Relaxed structures from a DFT study of Rh on Zr's site in ZrO2 (P21/c)

They can include metastable forms and reference structures, such as a clean host or a free molecule. Learned potentials proposed many of the starting structures, and made any amorphous part.

A periodic cell (O96RhZr47, net moment 1 μB), relaxed in HSE06:
144
Lattice="-4.2653 -10.3944 -5.2491 4.2653 -10.3944 5.2491 -11.1837 5.1972 5.2491" pbc="T T T"
Zr -3.376 -10.222 -3.738
O -4.936 -9.058 -2.747
O -4.47 -6.526 -2.502
O -4.498 -11.708 -2.446
O -2.581 -4.271 -1.861
O -2.598 -14.697 -1.838
O -7.753 -9.482 -1.845
O -2.603 -9.503 -1.834
Zr -6.059 -10.61 -1.508
Zr -6.033 -5.411 -1.524
Zr -3.81 -13.217 -1.096
Zr -8.951 -8.01 -1.098
Zr -3.801 -8.024 -1.11
O -2.109 -17.296 -0.785
O -7.267 -12.084 -0.771
O -2.101 -12.105 -0.787
O -12.394 -6.898 -0.786
O -7.247 -6.885 -0.781
O -2.105 -6.888 -0.79
O -0.238 -19.66 -0.145
O -5.378 -14.333 -0.119
O -0.221 -14.347 -0.125
O -10.509 -9.131 -0.127
O -5.372 -9.124 -0.119
O -0.246 -9.13 -0.128
O -0.228 -3.958 -0.122
O -10.53 -3.938 -0.125
O -5.343 -3.906 -0.144
O -4.931 -11.663 0.146
O -10.063 -6.463 0.118
O -4.918 -6.444 0.124
O -3.008 -3.451 0.724
O -3.044 -13.898 0.79
O -8.184 -8.702 0.785
O -3.047 -8.687 0.79
O -13.365 -3.514 0.785
O -8.185 -3.506 0.779
Zr -1.343 -18.004 1.096
Zr -6.497 -12.781 1.106
Zr -1.347 -12.779 1.096
Zr -11.632 -7.589 1.093
Zr -6.483 -7.568 1.102
Zr -1.352 -7.56 1.095
Zr -11.66 -2.385 1.088
Zr -6.483 -2.375 1.089
Zr -1.29 -2.328 1.099
Zr -4.241 -15.379 1.532
Zr 0.897 -15.385 1.519
Zr -9.393 -10.184 1.52
Zr -4.254 -10.173 1.529
Zr 0.842 -10.164 1.487
Zr -9.399 -4.98 1.523
Zr 0.902 -4.97 1.52
Zr -4.231 -4.936 1.496
Zr -4.246 0.218 1.525
O -2.536 -16.505 1.84
O -7.697 -11.305 1.846
O -2.538 -11.288 1.835
O -12.811 -6.1 1.843
O -7.697 -6.104 1.846
O -2.541 -6.067 1.82
O -7.695 -0.901 1.831
O -2.544 -0.892 1.845
O -5.816 -14.263 2.504
O -0.65 -14.241 2.5
O -10.963 -9.082 2.5
O -5.819 -9.058 2.508
O -0.651 -9.046 2.506
O -10.967 -3.865 2.499
O -5.815 -3.859 2.489
O -0.654 -3.841 2.501
O -5.82 1.338 2.498
O -5.371 -16.922 2.741
O -10.52 -11.773 2.737
O -0.208 -11.703 2.739
O -10.495 -6.544 2.747
O -0.228 -6.517 2.749
O -10.519 -1.329 2.745
O -5.365 -1.329 2.739
O -5.366 -11.731 2.757
O -5.358 -6.519 2.751
O -8.649 -14.686 3.387
O -3.478 -14.69 3.406
O -8.636 -9.5 3.408
O -3.484 -9.487 3.408
O 1.686 -9.468 3.38
O -8.633 -4.294 3.403
O -3.474 -4.261 3.377
O -8.639 0.909 3.403
Zr -6.94 -15.816 3.722
Zr -12.08 -10.631 3.715
Zr -6.946 -10.636 3.737
Zr -1.788 -10.611 3.727
Zr -12.088 -5.426 3.708
Zr -6.936 -5.421 3.723
Zr -1.792 -5.4 3.716
Zr -12.076 -0.22 3.724
Zr -6.946 -0.204 3.717
Zr 0.517 -13.17 4.119
Zr -9.836 -8.027 4.145
Zr -4.697 -8.015 4.147
Zr -9.849 -2.819 4.139
Zr -4.699 -2.811 4.15
Zr -9.89 -13.276 4.167
Zr -4.693 -13.217 4.152
Zr 0.443 -7.98 4.166
Zr -9.873 2.417 4.183
O 2.284 -11.969 4.4
O -8.159 -12.11 4.465
O -2.987 -12.088 4.46
O -8.142 -6.889 4.483
O -2.991 -6.88 4.457
O -8.149 -1.696 4.459
O -6.268 -9.135 5.134
O -1.121 -9.122 5.121
O -6.264 -3.939 5.127
O -10.966 -11.699 5.37
O -5.814 -11.668 5.375
O -0.642 -11.647 5.358
O -10.959 -6.466 5.365
O -5.81 -6.479 5.397
O -0.65 -6.468 5.368
O -10.954 -1.277 5.372
O -5.817 -1.267 5.365
O -10.79 3.758 5.563
O -9.077 -8.705 6.028
O -3.928 -8.699 6.023
O 1.205 -8.691 6.023
O -9.093 -3.517 6.019
O -3.937 -3.514 6.028
O -9.03 1.641 6.019
Zr -2.232 -7.579 6.346
Zr -7.398 -2.376 6.333
Zr -7.376 -7.598 6.361
Zr -5.13 -10.172 6.783
Zr -5.149 -4.988 6.783
O -8.583 -11.295 7.085
O -8.635 -6.126 7.089
O -3.454 -6.113 7.092
O -8.595 -0.923 7.095
O -6.694 -9.037 7.757
O -6.802 -3.899 7.753
O -6.318 -6.459 8.053
Rh -7.928 -5.325 8.727

A periodic cell (O96RhZr47, charge -1), relaxed in HSE06:
144
Lattice="-4.2653 -10.3944 -5.2491 4.2653 -10.3944 5.2491 -11.1837 5.1972 5.2491" pbc="T T T"
Zr -3.365 -10.176 -3.722
O -4.931 -9.061 -2.745
O -4.456 -11.735 -2.495
O -4.48 -6.53 -2.504
O -2.605 -14.7 -1.831
O -7.753 -9.505 -1.83
O -2.601 -9.497 -1.837
O -2.608 -4.288 -1.844
Zr -6.049 -10.621 -1.53
Zr -6.042 -5.418 -1.525
Zr -3.801 -13.216 -1.095
Zr -8.952 -8.026 -1.109
Zr -3.812 -8.015 -1.102
O -2.119 -17.308 -0.786
O -7.251 -12.102 -0.788
O -2.094 -12.101 -0.781
O -12.391 -6.888 -0.786
O -7.25 -6.901 -0.795
O -2.11 -6.893 -0.797
O -0.227 -19.53 -0.123
O -5.373 -14.341 -0.124
O -0.23 -14.334 -0.114
O -10.528 -9.124 -0.116
O -5.388 -9.129 -0.121
O -0.231 -9.137 -0.125
O -5.375 -3.96 -0.124
O -10.503 -3.909 -0.132
O -0.209 -3.934 -0.124
O -4.924 -11.662 0.122
O -4.919 -6.472 0.123
O -10.063 -6.446 0.121
O -4.741 -1.443 0.324
O -3.046 -13.893 0.793
O -8.207 -8.686 0.793
O -3.057 -8.695 0.778
O -2.992 -3.554 0.776
O -13.341 -3.498 0.788
O -8.168 -3.464 0.753
Zr -1.358 -17.977 1.09
Zr -6.492 -12.776 1.101
Zr -1.336 -12.78 1.126
Zr -11.632 -7.567 1.1
Zr -6.501 -7.564 1.097
Zr -1.357 -7.566 1.092
Zr -11.628 -2.377 1.088
Zr -1.337 -2.39 1.095
Zr -6.455 -2.314 1.069
Zr -4.253 -15.38 1.523
Zr 0.903 -15.366 1.535
Zr -9.406 -10.174 1.533
Zr -4.285 -10.153 1.523
Zr 0.874 -10.191 1.543
Zr -4.25 -4.964 1.519
Zr 0.903 -4.982 1.527
Zr -9.387 -4.941 1.5
Zr -4.26 0.176 1.509
O -2.544 -16.492 1.832
O -7.699 -11.293 1.836
O -2.573 -11.3 1.8
O -12.841 -6.093 1.839
O -7.691 -6.069 1.82
O -2.555 -6.109 1.847
O -2.504 -0.896 1.845
O -7.697 -0.882 1.85
O -5.803 -14.247 2.495
O -0.672 -14.25 2.508
O -10.973 -9.056 2.508
O -0.735 -9.057 2.487
O -5.855 -9.048 2.495
O -10.967 -3.859 2.495
O -0.662 -3.873 2.504
O -5.806 -3.841 2.499
O -5.823 1.334 2.51
O -5.353 -16.927 2.746
O -5.369 -11.711 2.736
O -0.215 -6.552 2.744
O -10.508 -6.523 2.746
O -5.374 -6.522 2.745
O -10.516 -1.33 2.743
O -10.52 -11.731 2.759
O -0.218 -11.693 2.776
O -5.385 -1.309 2.803
O -8.629 -14.692 3.414
O -3.478 -14.694 3.402
O -8.646 -9.499 3.417
O -3.563 -9.482 3.412
O 1.656 -9.493 3.398
O -8.632 -4.276 3.393
O -3.485 -4.3 3.416
O -8.646 0.905 3.419
Rh -1.868 -10.495 3.452
Zr -6.909 -15.795 3.723
Zr -12.096 -10.633 3.74
Zr -6.933 -10.609 3.726
Zr -12.083 -5.422 3.725
Zr -6.935 -5.402 3.715
Zr -1.782 -5.431 3.722
Zr -12.096 -0.202 3.716
Zr -6.944 -0.217 3.741
Zr -4.598 -13.149 4.136
Zr -9.847 -8.015 4.15
Zr -4.698 -2.817 4.149
Zr -9.841 -13.215 4.154
Zr 0.418 -13.165 4.173
Zr 0.408 -8.078 4.167
Zr -4.699 -8.008 4.154
Zr -9.849 -2.816 4.154
Zr -9.834 2.387 4.154
O -2.902 -12.024 4.417
O -8.137 -6.889 4.45
O -8.138 -12.091 4.46
O 2.182 -12.102 4.46
O -2.983 -6.907 4.462
O -8.15 -1.695 4.477
O -1.107 -9.231 5.123
O -6.278 -9.122 5.127
O -6.265 -3.929 5.127
O -10.961 -11.667 5.376
O -5.8 -11.645 5.364
O -10.954 -6.473 5.382
O -5.811 -6.45 5.374
O -0.659 -6.49 5.371
O -10.963 -1.263 5.369
O -5.818 -1.266 5.396
O -10.944 3.933 5.372
O -9.082 -8.688 6.031
O 1.215 -8.714 6.037
O -9.092 -3.504 6.037
O -3.933 -3.496 6.039
O -9.073 1.703 6.045
O -3.957 -8.668 6.054
Zr -7.377 -7.572 6.345
Zr -2.222 -7.612 6.342
Zr -7.385 -2.388 6.356
Zr -5.131 -10.17 6.774
Zr -5.121 -4.983 6.779
O -8.575 -11.287 7.076
O -8.585 -6.096 7.084
O -3.411 -6.095 7.084
O -8.579 -0.9 7.092
O -6.707 -9.053 7.75
O -6.697 -3.866 7.753
O -6.248 -6.527 7.996
Zr -7.823 -5.421 8.971

A periodic cell (O96RhZr47, charge -3), relaxed in HSE06:
144
Lattice="-4.2653 -10.3944 -5.2491 4.2653 -10.3944 5.2491 -11.1837 5.1972 5.2491" pbc="T T T"
Zr -3.409 -10.169 -3.75
O -4.983 -9.067 -2.714
O -4.509 -11.698 -2.5
O -4.489 -6.56 -2.515
O -2.616 -14.675 -1.832
O -7.785 -9.513 -1.8
O -2.621 -9.499 -1.849
O -2.674 -4.421 -1.806
Zr -6.067 -10.625 -1.52
Zr -6.048 -5.419 -1.54
Zr -3.827 -13.195 -1.118
Zr -8.969 -8.016 -1.094
Zr -3.809 -8.027 -1.097
O -2.097 -17.302 -0.797
O -7.268 -12.1 -0.761
O -2.118 -12.075 -0.793
O -12.356 -6.931 -0.825
O -7.238 -6.921 -0.812
O -2.086 -6.947 -0.796
O -5.384 -14.317 -0.135
O -0.25 -14.298 -0.129
O -10.527 -9.138 -0.116
O -5.387 -9.135 -0.103
O -0.227 -9.127 -0.119
O -5.418 -3.955 -0.118
O -0.234 -3.954 -0.131
O -10.505 -3.942 -0.124
O -0.144 -19.338 -0.038
O -4.935 -11.658 0.125
O -10.057 -6.463 0.129
O -4.912 -6.471 0.102
O -3.065 -13.865 0.785
O -8.207 -8.669 0.812
O -3.054 -8.701 0.8
O -13.281 -3.539 0.768
O -8.209 -3.469 0.814
O -3.085 -3.512 0.801
Zr -1.387 -2.322 1.013
Zr -1.335 -17.974 1.101
Zr -6.518 -12.785 1.1
Zr -1.332 -12.761 1.085
Zr -11.669 -7.565 1.09
Zr -6.487 -7.579 1.089
Zr -1.314 -7.605 1.105
Zr -11.645 -2.393 1.094
Zr -6.487 -2.377 1.1
Zr -4.246 -15.361 1.515
Zr 0.906 -15.372 1.511
Zr -9.415 -10.168 1.538
Zr -4.255 -10.182 1.534
Zr -9.403 -4.979 1.529
Zr -4.249 -4.991 1.517
Zr 0.895 -4.947 1.512
Zr -4.258 0.223 1.54
Zr 1.038 -10.223 1.626
O -2.527 -16.431 1.813
O -7.694 -11.279 1.834
O -2.55 -11.29 1.835
O -12.836 -6.087 1.838
O -7.67 -6.056 1.789
O -2.53 -6.099 1.817
O -7.693 -0.88 1.816
O -2.664 -0.978 1.927
O -0.684 -14.268 2.486
O -5.803 -14.248 2.502
O -5.825 -9.059 2.505
O -0.687 -9.055 2.526
O -10.969 -9.024 2.508
O -10.965 -3.864 2.508
O -5.816 -3.868 2.495
O -0.67 -3.842 2.493
O -5.836 1.339 2.513
O -5.33 -16.931 2.749
O -0.225 -11.753 2.738
O -5.352 -6.546 2.706
O -0.203 -6.533 2.742
O -10.509 -11.651 2.765
O -5.367 -11.726 2.754
O -10.503 -6.511 2.75
O -10.507 -1.351 2.754
O -5.397 -1.34 2.755
O -8.599 -14.711 3.414
O -3.497 -14.701 3.43
O -8.654 -9.518 3.427
O -3.498 -9.517 3.423
O -8.656 -4.329 3.445
O -3.496 -4.32 3.413
O -8.659 0.889 3.408
O 1.568 -9.608 3.58
Zr -6.925 -15.819 3.709
Zr -12.088 -10.599 3.733
Zr -6.939 -10.613 3.731
Zr -1.762 -10.608 3.716
Zr -12.079 -5.405 3.728
Zr -6.926 -5.426 3.71
Zr -1.77 -5.415 3.705
Zr -12.086 -0.23 3.728
Zr -6.956 -0.215 3.724
Zr -9.835 -13.233 4.11
Zr 0.455 -13.247 4.141
Zr -4.692 -8.011 4.146
Zr -9.892 2.432 4.09
Zr -4.689 -13.205 4.156
Zr -9.834 -7.997 4.157
Zr 0.465 -8.043 4.158
Zr -9.847 -2.824 4.174
Zr -4.698 -2.836 4.16
O 2.183 -12.332 4.338
O -8.117 -12.103 4.447
O -8.077 -6.98 4.358
O -2.966 -6.92 4.428
O -8.132 -1.714 4.441
O -2.977 -12.103 4.453
Rh 3.126 -10.6 4.592
O -6.244 -9.143 5.125
O -1.133 -9.137 5.139
O -6.277 -3.933 5.098
O -5.786 -6.443 5.277
O -5.798 -11.662 5.374
O -0.655 -11.664 5.368
O -10.954 -11.603 5.366
O -10.959 -6.458 5.368
O -0.663 -6.44 5.367
O -10.953 -1.266 5.373
O -5.801 -1.26 5.378
O -10.801 3.867 5.405
O -9.092 -8.696 6.046
O -3.937 -8.674 6.04
O -3.928 -3.504 6.025
O -9.074 1.701 6.028
O 1.147 -8.609 6.132
O -9.106 -3.43 6.103
Zr -2.224 -7.563 6.343
Zr -7.343 -7.547 6.357
Zr -7.36 -2.366 6.37
Zr -5.145 -10.167 6.782
O -8.531 -6.082 6.845
Zr -5.189 -5.006 6.804
O -3.355 -6.044 7.043
O -8.574 -11.308 7.07
O -8.567 -0.86 7.084
O -6.546 -3.716 7.674
O -6.76 -9.11 7.753
O -6 -6.68 7.797

A periodic cell (O96RhZr47, net moment 1 μB), relaxed in DD-r2SCAN (20.6% exact exchange):
144
Lattice="-4.2734 -10.3983 -5.2344 4.2734 -10.3983 5.2344 -11.1317 5.1992 5.2344" pbc="T T T"
Zr -3.386 -10.23 -3.726
O -4.943 -9.062 -2.729
O -4.461 -6.533 -2.499
O -4.49 -11.716 -2.444
O -2.617 -14.727 -1.809
O -7.757 -9.51 -1.817
O -2.623 -9.53 -1.807
O -2.599 -4.295 -1.834
Zr -6.048 -10.611 -1.501
Zr -6.022 -5.41 -1.519
Zr -3.807 -13.217 -1.09
Zr -8.933 -8.01 -1.093
Zr -3.799 -8.023 -1.103
O -2.09 -17.328 -0.801
O -7.235 -12.112 -0.783
O -2.083 -12.134 -0.803
O -12.348 -6.924 -0.801
O -7.215 -6.912 -0.796
O -2.088 -6.914 -0.804
O -0.249 -19.665 -0.135
O -0.231 -14.353 -0.116
O -5.373 -14.341 -0.11
O -10.49 -9.137 -0.119
O -5.367 -9.132 -0.109
O -0.256 -9.136 -0.12
O -0.237 -3.96 -0.114
O -10.51 -3.943 -0.116
O -5.339 -3.911 -0.134
O -4.91 -11.667 0.141
O -10.03 -6.464 0.114
O -4.898 -6.447 0.119
O -3.013 -3.437 0.742
O -3.051 -13.88 0.811
O -8.177 -8.684 0.805
O -3.054 -8.669 0.811
O -13.344 -3.492 0.806
O -8.178 -3.486 0.798
Zr -1.334 -18.019 1.093
Zr -6.476 -12.792 1.107
Zr -1.34 -12.79 1.096
Zr -11.597 -7.598 1.093
Zr -6.461 -7.578 1.101
Zr -1.344 -7.569 1.095
Zr -11.624 -2.392 1.087
Zr -6.461 -2.384 1.088
Zr -1.285 -2.334 1.097
Zr -4.226 -15.391 1.53
Zr 0.896 -15.396 1.517
Zr -9.365 -10.194 1.519
Zr -4.24 -10.183 1.528
Zr 0.841 -10.173 1.486
Zr -9.371 -4.989 1.521
Zr 0.901 -4.979 1.518
Zr -4.218 -4.946 1.495
Zr -4.232 0.211 1.524
O -2.507 -16.491 1.816
O -7.654 -11.287 1.825
O -2.509 -11.27 1.811
O -12.756 -6.08 1.82
O -7.654 -6.085 1.825
O -2.512 -6.049 1.798
O -7.651 -0.88 1.808
O -2.519 -0.875 1.828
O -5.799 -14.268 2.506
O -0.648 -14.247 2.501
O -10.932 -9.084 2.501
O -5.803 -9.06 2.51
O -0.647 -9.05 2.509
O -10.937 -3.866 2.501
O -5.799 -3.86 2.491
O -0.652 -3.841 2.502
O -5.804 1.339 2.499
O -5.34 -16.932 2.73
O -10.474 -11.779 2.726
O -5.335 -11.738 2.745
O -0.192 -11.712 2.729
O -10.451 -6.549 2.735
O -5.326 -6.524 2.739
O -0.211 -6.524 2.738
O -10.474 -1.333 2.733
O -5.335 -1.334 2.729
O -8.628 -14.714 3.4
O -3.473 -14.72 3.419
O -8.617 -9.526 3.421
O -3.48 -9.515 3.421
O 1.681 -9.492 3.39
O -8.615 -4.318 3.415
O -3.47 -4.287 3.39
O -8.619 0.885 3.414
Zr -6.906 -15.818 3.714
Zr -12.032 -10.63 3.708
Zr -6.913 -10.635 3.728
Zr -1.77 -10.611 3.72
Zr -12.042 -5.423 3.7
Zr -6.902 -5.418 3.715
Zr -1.772 -5.398 3.708
Zr -12.028 -0.215 3.717
Zr -6.912 -0.201 3.709
Zr -4.667 -13.219 4.142
Zr 0.527 -13.172 4.111
Zr -9.797 -8.024 4.136
Zr -4.671 -8.014 4.138
Zr -9.809 -2.816 4.13
Zr -4.673 -2.809 4.141
Zr -9.849 -13.275 4.157
Zr 0.456 -7.98 4.156
Zr -9.83 2.421 4.17
O -8.106 -12.137 4.436
O -2.947 -12.117 4.429
O 2.299 -11.993 4.375
O -2.952 -6.906 4.428
O -8.095 -1.72 4.43
O -8.089 -6.911 4.456
O -6.24 -9.141 5.128
O -1.106 -9.129 5.115
O -6.236 -3.944 5.122
O -0.615 -11.652 5.34
O -10.902 -6.467 5.347
O -0.623 -6.468 5.349
O -5.775 -1.266 5.347
O -10.909 -11.699 5.351
O -5.772 -11.672 5.356
O -5.768 -6.48 5.378
O -10.897 -1.276 5.354
O -10.74 3.767 5.535
O -9.047 -8.686 6.033
O -3.912 -8.681 6.028
O 1.207 -8.675 6.028
O -9.061 -3.5 6.023
O -3.922 -3.493 6.035
O -8.998 1.661 6.023
Zr -7.331 -7.607 6.347
Zr -2.202 -7.588 6.331
Zr -7.353 -2.383 6.318
Zr -5.093 -10.183 6.765
Zr -5.113 -4.995 6.768
O -8.516 -11.277 7.047
O -8.571 -6.111 7.059
O -3.402 -6.093 7.055
O -8.529 -0.903 7.06
O -6.654 -9.041 7.743
O -6.762 -3.898 7.741
O -6.263 -6.464 8.027
Rh -7.874 -5.328 8.706

A periodic cell (O96RhZr47, charge -1), relaxed in DD-r2SCAN (20.6% exact exchange):
144
Lattice="-4.2734 -10.3983 -5.2344 4.2734 -10.3983 5.2344 -11.1317 5.1992 5.2344" pbc="T T T"
Zr -3.374 -10.187 -3.711
O -4.937 -9.064 -2.731
O -4.449 -11.743 -2.495
O -4.472 -6.536 -2.502
O -2.623 -14.729 -1.806
O -7.757 -9.533 -1.805
O -2.619 -9.524 -1.813
O -2.624 -4.315 -1.821
Zr -6.039 -10.621 -1.526
Zr -6.031 -5.417 -1.519
Zr -3.798 -13.217 -1.091
Zr -8.935 -8.025 -1.104
Zr -3.809 -8.016 -1.099
O -2.102 -17.338 -0.803
O -7.218 -12.132 -0.805
O -2.078 -12.128 -0.795
O -12.344 -6.916 -0.803
O -7.218 -6.928 -0.812
O -2.092 -6.919 -0.814
O -0.236 -19.541 -0.116
O -5.368 -14.349 -0.116
O -0.24 -14.343 -0.107
O -10.508 -9.132 -0.108
O -5.383 -9.136 -0.115
O -0.24 -9.144 -0.118
O -5.369 -3.964 -0.117
O -10.484 -3.916 -0.125
O -0.218 -3.939 -0.117
O -4.904 -11.665 0.116
O -4.899 -6.474 0.117
O -10.029 -6.45 0.114
O -4.727 -1.438 0.31
O -3.053 -13.877 0.81
O -8.2 -8.668 0.812
O -3.061 -8.68 0.793
O -13.318 -3.479 0.805
O -2.997 -3.538 0.793
O -8.16 -3.448 0.769
Zr -1.351 -17.99 1.087
Zr -6.469 -12.788 1.099
Zr -1.328 -12.792 1.124
Zr -11.595 -7.577 1.098
Zr -6.479 -7.574 1.095
Zr -1.348 -7.576 1.09
Zr -11.592 -2.386 1.086
Zr -1.33 -2.397 1.093
Zr -6.433 -2.322 1.066
Zr -4.238 -15.393 1.519
Zr 0.903 -15.38 1.53
Zr -9.377 -10.185 1.529
Zr -4.27 -10.164 1.519
Zr 0.874 -10.2 1.541
Zr -9.357 -4.951 1.497
Zr -4.236 -4.974 1.516
Zr 0.902 -4.991 1.524
Zr -4.247 0.171 1.505
O -2.515 -16.476 1.807
O -7.656 -11.276 1.811
O -2.545 -11.286 1.781
O -12.783 -6.075 1.815
O -7.647 -6.052 1.796
O -2.527 -6.093 1.824
O -7.657 -0.867 1.83
O -2.478 -0.876 1.82
O -5.786 -14.253 2.495
O -0.669 -14.256 2.508
O -10.942 -9.059 2.509
O -5.836 -9.053 2.496
O -0.729 -9.055 2.487
O -10.935 -3.861 2.495
O -0.661 -3.874 2.504
O -5.789 -3.843 2.498
O -5.807 1.334 2.511
O -5.322 -16.939 2.732
O -10.474 -11.74 2.745
O -5.339 -11.72 2.724
O -0.198 -6.555 2.731
O -10.461 -6.529 2.733
O -5.342 -6.53 2.732
O -10.471 -1.336 2.73
O -0.202 -11.702 2.763
O -5.354 -1.314 2.789
O -8.61 -14.724 3.425
O -3.474 -14.723 3.413
Rh -1.851 -10.502 3.446
O -8.627 -9.528 3.428
O -3.552 -9.506 3.417
O 1.648 -9.521 3.409
O -8.612 -4.302 3.403
O -3.482 -4.327 3.428
O -8.628 0.879 3.43
Zr -6.876 -15.8 3.712
Zr -12.048 -10.633 3.73
Zr -6.9 -10.611 3.716
Zr -12.035 -5.42 3.716
Zr -6.9 -5.401 3.705
Zr -1.764 -5.43 3.713
Zr -12.047 -0.2 3.707
Zr -6.91 -0.215 3.732
Zr -9.8 -13.218 4.142
Zr -4.575 -13.153 4.125
Zr -9.807 -8.014 4.139
Zr -4.671 -8.009 4.142
Zr -9.808 -2.814 4.143
Zr -4.672 -2.815 4.139
Zr -9.793 2.39 4.142
Zr 0.433 -13.169 4.159
Zr 0.42 -8.076 4.155
O -8.083 -12.122 4.427
O 2.207 -12.131 4.428
O -2.87 -12.046 4.391
O -8.083 -6.916 4.419
O -2.943 -6.935 4.43
O -8.095 -1.721 4.447
O -1.095 -9.236 5.117
O -6.249 -9.131 5.119
O -6.237 -3.935 5.119
O -5.759 -11.65 5.344
O -10.906 -1.263 5.349
O -10.903 -11.671 5.355
O -10.898 -6.475 5.362
O -5.769 -6.453 5.353
O -0.632 -6.491 5.351
O -5.775 -1.267 5.375
O -10.887 3.935 5.351
O -9.051 -8.67 6.034
O 1.215 -8.694 6.041
O -9.061 -3.485 6.042
O -3.917 -3.476 6.044
O -9.042 1.725 6.048
O -3.939 -8.654 6.056
Zr -7.333 -7.581 6.328
Zr -2.191 -7.624 6.323
Zr -7.341 -2.396 6.34
Zr -5.094 -10.182 6.755
Zr -5.083 -4.993 6.76
O -8.509 -11.271 7.036
O -8.519 -6.077 7.045
O -3.36 -6.078 7.044
O -8.512 -0.879 7.053
O -6.667 -9.056 7.735
O -6.657 -3.869 7.739
O -6.193 -6.534 7.967
Zr -7.766 -5.421 8.947

A periodic cell (O96RhZr47, charge -3), relaxed in DD-r2SCAN (20.6% exact exchange):
144
Lattice="-4.2734 -10.3983 -5.2344 4.2734 -10.3983 5.2344 -11.1317 5.1992 5.2344" pbc="T T T"
Zr -3.411 -10.176 -3.736
O -4.986 -9.071 -2.701
O -4.5 -11.703 -2.5
O -4.48 -6.565 -2.513
O -2.636 -14.706 -1.803
O -7.786 -9.536 -1.773
O -2.639 -9.529 -1.817
O -2.697 -4.451 -1.776
Zr -6.057 -10.627 -1.511
Zr -6.036 -5.417 -1.532
Zr -3.825 -13.194 -1.114
Zr -8.95 -8.012 -1.089
Zr -3.806 -8.026 -1.093
O -2.078 -17.332 -0.813
O -7.238 -12.126 -0.769
O -2.098 -12.106 -0.81
O -12.307 -6.958 -0.839
O -2.066 -6.977 -0.817
O -7.205 -6.945 -0.826
O -5.378 -14.325 -0.126
O -0.256 -14.31 -0.119
O -10.504 -9.143 -0.107
O -5.381 -9.14 -0.094
O -0.232 -9.137 -0.108
O -5.41 -3.958 -0.11
O -0.24 -3.958 -0.12
O -10.485 -3.943 -0.115
O -0.152 -19.356 -0.033
O -4.914 -11.661 0.12
O -10.021 -6.461 0.124
O -4.892 -6.47 0.098
O -3.071 -13.847 0.806
O -3.062 -8.677 0.821
O -8.199 -8.646 0.835
O -13.261 -3.509 0.796
O -3.09 -3.484 0.814
O -8.201 -3.445 0.835
Zr -1.378 -2.323 1.004
Zr -1.328 -17.987 1.099
Zr -6.496 -12.795 1.101
Zr -1.325 -12.771 1.084
Zr -11.629 -7.573 1.09
Zr -6.466 -7.584 1.092
Zr -1.308 -7.612 1.103
Zr -11.604 -2.396 1.093
Zr -6.463 -2.382 1.099
Zr -4.231 -15.373 1.512
Zr 0.906 -15.383 1.51
Zr -9.384 -10.177 1.537
Zr -4.241 -10.19 1.532
Zr -9.372 -4.985 1.527
Zr -4.233 -4.994 1.513
Zr 0.894 -4.955 1.511
Zr -4.242 0.217 1.537
Zr 1.041 -10.227 1.615
O -2.499 -16.418 1.791
O -7.648 -11.257 1.812
O -2.52 -11.27 1.81
O -12.776 -6.065 1.814
O -2.5 -6.074 1.791
O -7.624 -6.031 1.768
O -7.647 -0.856 1.793
O -2.642 -0.967 1.917
O -5.786 -14.252 2.504
O -0.681 -14.27 2.488
O -5.807 -9.06 2.508
O -0.686 -9.054 2.524
O -10.936 -9.026 2.51
O -10.932 -3.863 2.51
O -5.799 -3.867 2.498
O -0.668 -3.837 2.493
O -5.817 1.342 2.513
O -5.301 -16.939 2.735
O -0.206 -11.757 2.722
O -5.336 -11.733 2.742
O -10.456 -6.517 2.738
O -5.32 -6.549 2.696
O -0.187 -6.536 2.73
O -10.461 -1.351 2.741
O -5.364 -1.342 2.744
O -10.464 -11.659 2.753
O -8.584 -14.74 3.432
O -3.492 -14.732 3.443
O -8.639 -9.552 3.447
O -3.493 -9.543 3.435
O -3.488 -4.34 3.422
O -8.636 0.867 3.42
O -8.637 -4.356 3.462
O 1.559 -9.63 3.575
Zr -6.894 -15.819 3.701
Zr -12.04 -10.597 3.724
Zr -6.905 -10.611 3.725
Zr -1.743 -10.605 3.707
Zr -12.029 -5.403 3.721
Zr -6.895 -5.424 3.707
Zr -1.751 -5.41 3.696
Zr -12.04 -0.223 3.72
Zr -6.92 -0.21 3.716
Zr -9.799 -13.232 4.104
Zr -4.661 -13.205 4.145
Zr 0.468 -13.243 4.126
Zr -9.79 -7.994 4.147
Zr -4.666 -8.007 4.136
Zr 0.479 -8.043 4.144
Zr -9.847 2.434 4.084
Zr -9.805 -2.818 4.163
Zr -4.672 -2.832 4.152
O 2.219 -12.365 4.289
O -8.015 -7.018 4.319
O -8.057 -12.134 4.416
O -2.934 -12.132 4.421
O -2.927 -6.942 4.398
O -8.075 -1.739 4.409
Rh 3.13 -10.613 4.562
O -6.216 -9.146 5.122
O -1.117 -9.142 5.132
O -6.25 -3.935 5.095
O -0.625 -11.666 5.347
O -10.894 -11.61 5.347
O -10.9 -6.461 5.347
O -5.743 -6.443 5.264
O -0.634 -6.441 5.347
O -5.752 -11.662 5.354
O -10.898 -1.263 5.352
O -5.759 -1.259 5.361
O -10.742 3.875 5.381
O -3.919 -8.656 6.043
O -3.913 -3.485 6.034
O -9.041 1.724 6.036
O -9.065 -8.663 6.062
O 1.157 -8.602 6.127
O -9.083 -3.395 6.108
Zr -7.299 -7.554 6.344
Zr -2.196 -7.569 6.327
Zr -7.318 -2.372 6.356
Zr -5.106 -10.175 6.765
O -8.441 -6.027 6.771
Zr -5.159 -5.011 6.794
O -8.504 -11.281 7.029
O -3.311 -6.026 7.009
O -8.499 -0.834 7.046
O -6.717 -9.111 7.741
O -6.514 -3.717 7.667
O -5.956 -6.686 7.78
